Relaxed crystal structures

Ga5Al3SiO14 (R3), relaxed in r2SCAN:
{"group": "R3", "cell": {"a": 7.546, "c": 13.739}, "sites": [["Al", "9b", 0.4214, 0.1333, 0.5], ["Ga", "9b", 0.5866, 0.8667, 0.4789], ["Ga", "3a", 0, 0, -0.0098], ["Ga", "3a", 0, 0, 0.3719], ["Si", "3a", 0, 0, 0.6081], ["O", "3a", 0, 0, 0.2385], ["O", "3a", 0, 0, 0.7288], ["O", "9b", 0.2288, 0.1735, 0.57], ["O", "9b", 0.7528, 0.7892, 0.414], ["O", "9b", 0.4903, 0.3699, 0.424], ["O", "9b", 0.506, 0.6172, 0.5602]]}

Ga5Al3GeO14 (R3), relaxed in r2SCAN:
{"group": "R3", "cell": {"a": 7.578, "c": 13.861}, "sites": [["Al", "9b", 0.4237, 0.134, 0.5], ["Ga", "9b", 0.5865, 0.8676, 0.4821], ["Ga", "3a", 0, 0, -0.0089], ["Ga", "3a", 0, 0, 0.3714], ["Ge", "3a", 0, 0, 0.6093], ["O", "3a", 0, 0, 0.239], ["O", "3a", 0, 0, 0.7369], ["O", "9b", 0.2452, 0.1872, 0.5718], ["O", "9b", 0.7556, 0.7925, 0.418], ["O", "9b", 0.4917, 0.3715, 0.4248], ["O", "9b", 0.5083, 0.6191, 0.5621]]}

Ga5Rh3GeO14 (R3), relaxed in r2SCAN:
{"group": "R3", "cell": {"a": 7.848, "c": 13.914}, "sites": [["Rh", "9b", 0.4206, 0.1351, 0.5], ["Ga", "9b", 0.5822, 0.8627, 0.4843], ["Ga", "3a", 0, 0, -0.0095], ["Ga", "3a", 0, 0, 0.3762], ["Ge", "3a", 0, 0, 0.6099], ["O", "3a", 0, 0, 0.2426], ["O", "3a", 0, 0, 0.7373], ["O", "9b", 0.2307, 0.1961, 0.5731], ["O", "9b", 0.7521, 0.8041, 0.4137], ["O", "9b", 0.4887, 0.3759, 0.4209], ["O", "9b", 0.4979, 0.621, 0.5624]]}

Ga5Al3GeO14 (Cm), relaxed in r2SCAN:
{"group": "Cm", "cell": {"a": 12.007, "b": 2.965, "c": 13.763, "beta": 106.7}, "sites": [["Ge", "2a", 0.0003, 0, 0.0012], ["Ga", "2a", 0.3865, 0, 0.1643], ["Ga", "2a", 0.6159, 0, 0.8394], ["Ga", "2a", 0.3553, 0, 0.4118], ["Ga", "2a", 0.6495, 0, 0.5849], ["Al", "2a", 0.6624, 0, 0.2091], ["Al", "2a", 0.3381, 0, 0.793], ["Al", "2a", 0.0786, 0, 0.3647], ["Ga", "2a", 0.9243, 0, 0.6352], ["O", "2a", 0.1045, 0, 0.1287], ["O", "2a", 0.8963, 0, 0.8738], ["O", "2a", 0.6362, 0, 0.4492], ["O", "2a", 0.3589, 0, 0.5458], ["O", "2a", 0.2124, 0, 0.3114], ["O", "2a", 0.7866, 0, 0.6918], ["O", "2a", 0.5301, 0, 0.2653], ["O", "2a", 0.4724, 0, 0.739], ["O", "2a", 0.8044, 0, 0.1782], ["O", "2a", 0.1972, 0, 0.8254], ["O", "2a", 0.9338, 0, 0.3892], ["O", "2a", 0.0724, 0, 0.6088], ["O", "2a", 0.4186, 0, 0.0412], ["O", "2a", 0.5824, 0, 0.9619]]}

Ga5Al3GeO14 (P1), relaxed in r2SCAN:
{"group": "P1", "cell": {"a": 4.905, "b": 5.28, "c": 9.412, "alpha": 98.35, "beta": 90.11, "gamma": 62.79}, "sites": [["Ge", "1a", -0.0044, 0.0006, -0.0011], ["Al", "1a", 0.3934, 0.1926, 0.1376], ["Al", "1a", 0.597, 0.8084, 0.8574], ["Al", "1a", 0.6903, 0.6158, 0.5616], ["Ga", "1a", 0.3087, 0.374, 0.4389], ["Ga", "1a", 0.3225, 0.3549, 0.7901], ["Ga", "1a", 0.6689, 0.6479, 0.2088], ["Ga", "1a", 0.0401, 0.9104, 0.3442], ["Ga", "1a", 0.9561, 0.0803, 0.6533], ["O", "1a", 0.5712, 0.1829, 0.9582], ["O", "1a", 0.4197, 0.8189, 0.0366], ["O", "1a", 0.9905, 0.3306, 0.0982], ["O", "1a", -0.0014, 0.6726, 0.8991], ["O", "1a", 0.3842, 0.5108, 0.2511], ["O", "1a", 0.6028, 0.4933, 0.7413], ["O", "1a", 0.8636, 0.647, 0.3924], ["O", "1a", 0.1134, 0.3656, 0.6117], ["O", "1a", 0.2754, 0.7695, 0.5226], ["O", "1a", 0.7345, 0.2354, 0.4759], ["O", "1a", 0.6708, 0.9354, 0.687], ["O", "1a", 0.3212, 0.0571, 0.3046], ["O", "1a", 0.1645, 0.0579, 0.8271], ["O", "1a", 0.8246, 0.9455, 0.1704]]}

Ga5Al3GeO14 (P1), relaxed in PBEsol:
{"group": "P1", "cell": {"a": 4.924, "b": 5.288, "c": 9.438, "alpha": 98.28, "beta": 90.11, "gamma": 62.72}, "sites": [["Ge", "1a", -0.0044, 0.0004, -0.0012], ["Al", "1a", 0.3931, 0.1922, 0.1373], ["Al", "1a", 0.5971, 0.8086, 0.8575], ["Al", "1a", 0.69, 0.6159, 0.5616], ["Ga", "1a", 0.3089, 0.3732, 0.4389], ["Ga", "1a", 0.3228, 0.3552, 0.7893], ["Ga", "1a", 0.6689, 0.647, 0.2094], ["Ga", "1a", 0.0395, 0.9109, 0.344], ["Ga", "1a", 0.9564, 0.0793, 0.6535], ["O", "1a", 0.5707, 0.1829, 0.9578], ["O", "1a", 0.4201, 0.8184, 0.0369], ["O", "1a", 0.9902, 0.3315, 0.0977], ["O", "1a", -0.0011, 0.6713, 0.8992], ["O", "1a", 0.383, 0.5113, 0.2513], ["O", "1a", 0.6037, 0.4928, 0.7409], ["O", "1a", 0.864, 0.647, 0.3924], ["O", "1a", 0.1122, 0.3661, 0.6116], ["O", "1a", 0.275, 0.7693, 0.5223], ["O", "1a", 0.7346, 0.2359, 0.4759], ["O", "1a", 0.6694, 0.9365, 0.6869], ["O", "1a", 0.3218, 0.0561, 0.3044], ["O", "1a", 0.1658, 0.0571, 0.8269], ["O", "1a", 0.8231, 0.9461, 0.1704]]}

Ga5Al3TiO14 (P1), relaxed in PBEsol:
{"group": "P1", "cell": {"a": 4.937, "b": 5.294, "c": 9.476, "alpha": 97.53, "beta": 89.66, "gamma": 62.45}, "sites": [["Ti", "1a", 0.0027, -0.0039, -0.0038], ["Ga", "1a", 0.3863, 0.2217, 0.1405], ["Ga", "1a", 0.6285, 0.7626, 0.8597], ["Ga", "1a", 0.6794, 0.6347, 0.5592], ["Ga", "1a", 0.3164, 0.3669, 0.4455], ["Al", "1a", 0.3389, 0.3151, 0.7873], ["Ga", "1a", 0.6712, 0.6677, 0.2141], ["Al", "1a", 0.0475, 0.9059, 0.35], ["Al", "1a", 0.9514, 0.0973, 0.6516], ["O", "1a", 0.5728, 0.1853, 0.9536], ["O", "1a", 0.4302, 0.8091, 0.0422], ["O", "1a", 0.9758, 0.3441, 0.0991], ["O", "1a", 0.0419, 0.6419, 0.8941], ["O", "1a", 0.3857, 0.5327, 0.2646], ["O", "1a", 0.6044, 0.4638, 0.7374], ["O", "1a", 0.8769, 0.6528, 0.3912], ["O", "1a", 0.1263, 0.3506, 0.6168], ["O", "1a", 0.2528, 0.7829, 0.5264], ["O", "1a", 0.7461, 0.2209, 0.4759], ["O", "1a", 0.6818, 0.9445, 0.6912], ["O", "1a", 0.31, 0.0621, 0.312], ["O", "1a", 0.1611, 0.0643, 0.8195], ["O", "1a", 0.8395, 0.943, 0.1804]]}

PtGa5Al3O14 (P1), relaxed in r2SCAN:
{"group": "P1", "cell": {"a": 4.982, "b": 5.311, "c": 9.475, "alpha": 98.15, "beta": 89.84, "gamma": 117.97}, "sites": [["Ga", "1a", 0, 0, 0], ["Ga", "1a", 0.0121, 0.0133, 0.6512], ["Ga", "1a", 0.3752, 0.7361, 0.865], ["Ga", "1a", 0.6433, 0.2768, 0.7695], ["Ga", "1a", 0.6648, 0.3022, 0.4253], ["Al", "1a", 0.2817, 0.5506, 0.5584], ["Al", "1a", 0.728, 0.452, 0.0705], ["Al", "1a", 0.9351, 0.848, 0.3547], ["Pt", "1a", 0.3318, 0.6508, 0.2138], ["O", "1a", 0.0195, 0.7052, 0.5194], ["O", "1a", 0.0669, 0.4209, 0.7306], ["O", "1a", 0.1493, 0.693, 0.0342], ["O", "1a", 0.2043, 0.0047, 0.822], ["O", "1a", 0.3328, 0.3016, 0.1067], ["O", "1a", 0.3313, 0.001, 0.3182], ["O", "1a", 0.4579, 0.3052, 0.6011], ["O", "1a", 0.5123, 0.611, 0.3956], ["O", "1a", 0.5863, 0.8716, 0.6827], ["O", "1a", 0.6564, 0.5935, 0.9042], ["O", "1a", 0.7199, 0.1349, 0.9555], ["O", "1a", 0.7747, 0.8359, 0.1729], ["O", "1a", 0.8871, 0.4654, 0.2527], ["O", "1a", 0.9526, 0.1722, 0.467]]}

Ga5Al3SiO14 (Cm), relaxed in r2SCAN:
{"group": "Cm", "cell": {"a": 12.036, "b": 2.931, "c": 13.61, "beta": 107.19}, "sites": [["Si", "2a", 0.0005, 0, 0.0013], ["Ga", "2a", 0.3847, 0, 0.1593], ["Ga", "2a", 0.6182, 0, 0.8448], ["Ga", "2a", 0.3538, 0, 0.4104], ["Ga", "2a", 0.6515, 0, 0.5864], ["Al", "2a", 0.6598, 0, 0.2047], ["Al", "2a", 0.3411, 0, 0.7977], ["Al", "2a", 0.0775, 0, 0.3627], ["Ga", "2a", 0.9258, 0, 0.6372], ["O", "2a", 0.099, 0, 0.1224], ["O", "2a", 0.9022, 0, 0.8805], ["O", "2a", 0.637, 0, 0.4488], ["O", "2a", 0.3582, 0, 0.5461], ["O", "2a", 0.2109, 0, 0.3079], ["O", "2a", 0.7885, 0, 0.6955], ["O", "2a", 0.5283, 0, 0.2625], ["O", "2a", 0.4746, 0, 0.7421], ["O", "2a", 0.8007, 0, 0.1722], ["O", "2a", 0.2014, 0, 0.8318], ["O", "2a", 0.9331, 0, 0.3875], ["O", "2a", 0.0733, 0, 0.6106], ["O", "2a", 0.4238, 0, 0.0387], ["O", "2a", 0.5775, 0, 0.9646]]}

PdGa5Al3O14 (P1), relaxed in r2SCAN:
{"group": "P1", "cell": {"a": 4.963, "b": 5.305, "c": 9.461, "alpha": 98.24, "beta": 89.87, "gamma": 117.75}, "sites": [["Ga", "1a", 0, 0, 0], ["Ga", "1a", 0.0113, 0.0109, 0.6497], ["Ga", "1a", 0.3746, 0.7351, 0.8641], ["Ga", "1a", 0.6429, 0.275, 0.7687], ["Ga", "1a", 0.6634, 0.2979, 0.4229], ["Al", "1a", 0.2806, 0.5474, 0.5569], ["Al", "1a", 0.7283, 0.4528, 0.0701], ["Al", "1a", 0.9335, 0.8429, 0.3527], ["Pd", "1a", 0.3311, 0.6486, 0.2127], ["O", "1a", 0.0186, 0.7025, 0.5179], ["O", "1a", 0.0666, 0.4192, 0.7294], ["O", "1a", 0.1502, 0.6937, 0.034], ["O", "1a", 0.2036, 0.0037, 0.8214], ["O", "1a", 0.3321, 0.3019, 0.107], ["O", "1a", 0.3306, 0.9964, 0.3154], ["O", "1a", 0.4575, 0.3021, 0.5993], ["O", "1a", 0.5102, 0.6062, 0.3936], ["O", "1a", 0.5853, 0.869, 0.6814], ["O", "1a", 0.6561, 0.5921, 0.9033], ["O", "1a", 0.7198, 0.1349, 0.9546], ["O", "1a", 0.7713, 0.8333, 0.1717], ["O", "1a", 0.8889, 0.4635, 0.2515], ["O", "1a", 0.9514, 0.168, 0.4655]]}

PdGa5Al3O14 (Cm), relaxed in r2SCAN:
{"group": "Cm", "cell": {"a": 11.929, "b": 2.994, "c": 13.923, "beta": 105.81}, "sites": [["Pd", "2a", 0.0001, 0, 0.0011], ["Ga", "2a", 0.3912, 0, 0.1694], ["Ga", "2a", 0.6109, 0, 0.8337], ["Ga", "2a", 0.3562, 0, 0.4133], ["Ga", "2a", 0.6484, 0, 0.5832], ["Al", "2a", 0.6653, 0, 0.2126], ["Al", "2a", 0.3349, 0, 0.7892], ["Al", "2a", 0.0802, 0, 0.3667], ["Ga", "2a", 0.9223, 0, 0.6329], ["O", "2a", 0.1087, 0, 0.1369], ["O", "2a", 0.8917, 0, 0.8654], ["O", "2a", 0.6367, 0, 0.4494], ["O", "2a", 0.3582, 0, 0.5454], ["O", "2a", 0.2147, 0, 0.314], ["O", "2a", 0.7839, 0, 0.689], ["O", "2a", 0.5323, 0, 0.2692], ["O", "2a", 0.4698, 0, 0.7346], ["O", "2a", 0.8092, 0, 0.1821], ["O", "2a", 0.1921, 0, 0.821], ["O", "2a", 0.9345, 0, 0.3912], ["O", "2a", 0.0713, 0, 0.6066], ["O", "2a", 0.4112, 0, 0.0411], ["O", "2a", 0.5892, 0, 0.9615]]}

PdGa5Al3O14 (R3), relaxed in r2SCAN:
{"group": "R3", "cell": {"a": 7.621, "c": 13.902}, "sites": [["Al", "9b", 0.4209, 0.1391, 0.5], ["Ga", "9b", 0.5862, 0.8632, 0.4769], ["Pd", "3a", 0, 0, -0.0106], ["Ga", "3a", 0, 0, 0.37], ["Ga", "3a", 0, 0, 0.6046], ["O", "3a", 0, 0, 0.2371], ["O", "3a", 0, 0, 0.7376], ["O", "9b", 0.253, 0.2006, 0.5649], ["O", "9b", 0.7564, 0.7885, 0.4141], ["O", "9b", 0.4991, 0.3773, 0.4225], ["O", "9b", 0.5081, 0.6194, 0.5579]]}

Ga5Al3GeO14 (C2/m), relaxed in r2SCAN:
{"group": "C2/m", "cell": {"a": 12.008, "b": 2.965, "c": 27.546, "beta": 106.67}, "sites": [["Ge", "4i", 0.3717, 0, 0.1433], ["Ga", "4i", 0.9844, 0, 0.0616], ["Ga", "4i", 0.7577, 0, 0.2247], ["Ga", "4i", 0.7265, 0, 0.3486], ["Ga", "4i", 0.018, 0, 0.4345], ["Ga", "4i", 0.295, 0, 0.4604], ["Al", "4i", 0.7088, 0, 0.0393], ["Al", "4i", 0.0338, 0, 0.2472], ["Al", "4i", 0.4495, 0, 0.3247], ["O", "4i", 0.2678, 0, 0.0797], ["O", "4i", 0.8419, 0, 0.0105], ["O", "4i", 0.5661, 0, 0.0544], ["O", "4i", 0.9534, 0, 0.1233], ["O", "4i", 0.79, 0, 0.1633], ["O", "4i", 0.4761, 0, 0.2069], ["O", "4i", 0.0069, 0, 0.3669], ["O", "4i", 0.5837, 0, 0.2983], ["O", "4i", 0.9012, 0, 0.275], ["O", "4i", 0.1756, 0, 0.2316], ["O", "4i", 0.3045, 0, 0.3368], ["O", "4i", 0.731, 0, 0.4156], ["O", "4i", 0.1563, 0, 0.4867], ["O", "4i", 0.4414, 0, 0.4463]]}
